Relaxed surfaces of Cu2BeSiTe4 (I-4)

Miller indices refer to the conventional cell with roughly a = 5.8 Å, c = 11.6 Å. A slab's termination, or an adsorbate's site, needn't be the most stable one. Unless it was free, the lattice is the bulk crystal's, which may come from another functional.

A (100) slab with O added as an adsorbate (Be3Cu6OSi3Te12), relaxed in r2SCAN+rVV10 with the first 14 atoms held:
25
Lattice="5.8636 0 0 0 11.4869 0 0 0 22.976" pbc="T T F"
Te 1.123 9.374 5.765
Te 4.915 7.317 5.916
Be 2.951 8.473 7.258
Si 0.443 5.391 7.37
Cu 0.503 10.951 7.579
Cu 2.127 3.848 7.779
Te 1.506 7.231 8.726
Te 4.351 9.999 8.732
Te 1.426 1.488 8.819
Te 4.444 4.256 8.812
Si 2.932 0 10.238
Be 0 2.872 10.238
Cu 2.932 5.743 10.238
Cu 0 8.615 10.238
Te 4.281 7.241 11.623
Te 4.431 1.476 11.743
Te 1.386 4.278 11.711
Te 1.594 9.998 11.775
Cu 3.523 3.582 12.822
Cu 5.429 10.955 12.894
Si 5.592 5.67 13.093
Be 3.017 8.528 13.201
O 4.63 4.709 13.891
Te 1.067 7.427 14.543
Te 4.808 9.4 14.709

A (100) slab with S added as an adsorbate (Be3Cu6SSi3Te12), relaxed in r2SCAN+rVV10 with the first 14 atoms held:
25
Lattice="5.8636 0 0 0 11.4869 0 0 0 22.976" pbc="T T F"
Te 1.123 9.374 5.765
Te 4.915 7.317 5.916
Be 2.951 8.473 7.258
Si 0.443 5.391 7.37
Cu 0.503 10.951 7.579
Cu 2.127 3.848 7.779
Te 1.506 7.231 8.726
Te 4.351 9.999 8.732
Te 1.426 1.488 8.819
Te 4.444 4.256 8.812
Si 2.932 0 10.238
Be 0 2.872 10.238
Cu 2.932 5.743 10.238
Cu 0 8.615 10.238
Te 4.303 7.221 11.638
Te 4.438 1.465 11.735
Te 1.348 4.294 11.7
Te 1.609 9.994 11.774
Cu 3.416 3.496 12.867
Cu 5.45 10.953 12.904
Si 5.623 5.702 13.167
Be 3.052 8.535 13.211
S 4.454 4.614 14.458
Te 1.141 7.46 14.55
Te 4.844 9.403 14.721

A (100) slab with O added as an adsorbate (Be3Cu6OSi3Te12), relaxed in HSE06+D4 with the first 14 atoms held:
25
Lattice="5.8636 0 0 0 11.4869 0 0 0 22.976" pbc="T T F"
Te 1.123 9.374 5.765
Te 4.915 7.317 5.916
Be 2.951 8.473 7.258
Si 0.443 5.391 7.37
Cu 0.503 10.951 7.579
Cu 2.127 3.848 7.779
Te 1.506 7.231 8.726
Te 4.351 9.999 8.732
Te 1.426 1.488 8.819
Te 4.444 4.256 8.812
Si 2.932 0 10.238
Be 0 2.872 10.238
Cu 2.932 5.743 10.238
Cu 0 8.615 10.238
Te 4.282 7.237 11.616
Te 4.431 1.468 11.694
Te 1.351 4.278 11.688
Te 1.644 9.991 11.769
Cu 3.48 3.575 12.84
Cu 5.455 10.961 12.864
Si 5.577 5.661 13.057
Be 3.041 8.519 13.168
O 4.636 4.714 13.88
Te 1.067 7.427 14.467
Te 4.84 9.332 14.674

A (100) slab with S added as an adsorbate (Be3Cu6SSi3Te12), relaxed in HSE06+D4 with the first 14 atoms held:
25
Lattice="5.8636 0 0 0 11.4869 0 0 0 22.976" pbc="T T F"
Te 1.123 9.374 5.765
Te 4.915 7.317 5.916
Be 2.951 8.473 7.258
Si 0.443 5.391 7.37
Cu 0.503 10.951 7.579
Cu 2.127 3.848 7.779
Te 1.506 7.231 8.726
Te 4.351 9.999 8.732
Te 1.426 1.488 8.819
Te 4.444 4.256 8.812
Si 2.932 0 10.238
Be 0 2.872 10.238
Cu 2.932 5.743 10.238
Cu 0 8.615 10.238
Te 4.312 7.213 11.628
Te 4.434 1.464 11.688
Te 1.327 4.289 11.684
Te 1.665 9.981 11.764
Cu 3.394 3.489 12.883
Cu 5.488 10.977 12.858
Si 5.632 5.708 13.123
Be 3.095 8.535 13.167
S 4.489 4.64 14.441
Te 1.16 7.469 14.472
Te 4.901 9.347 14.671
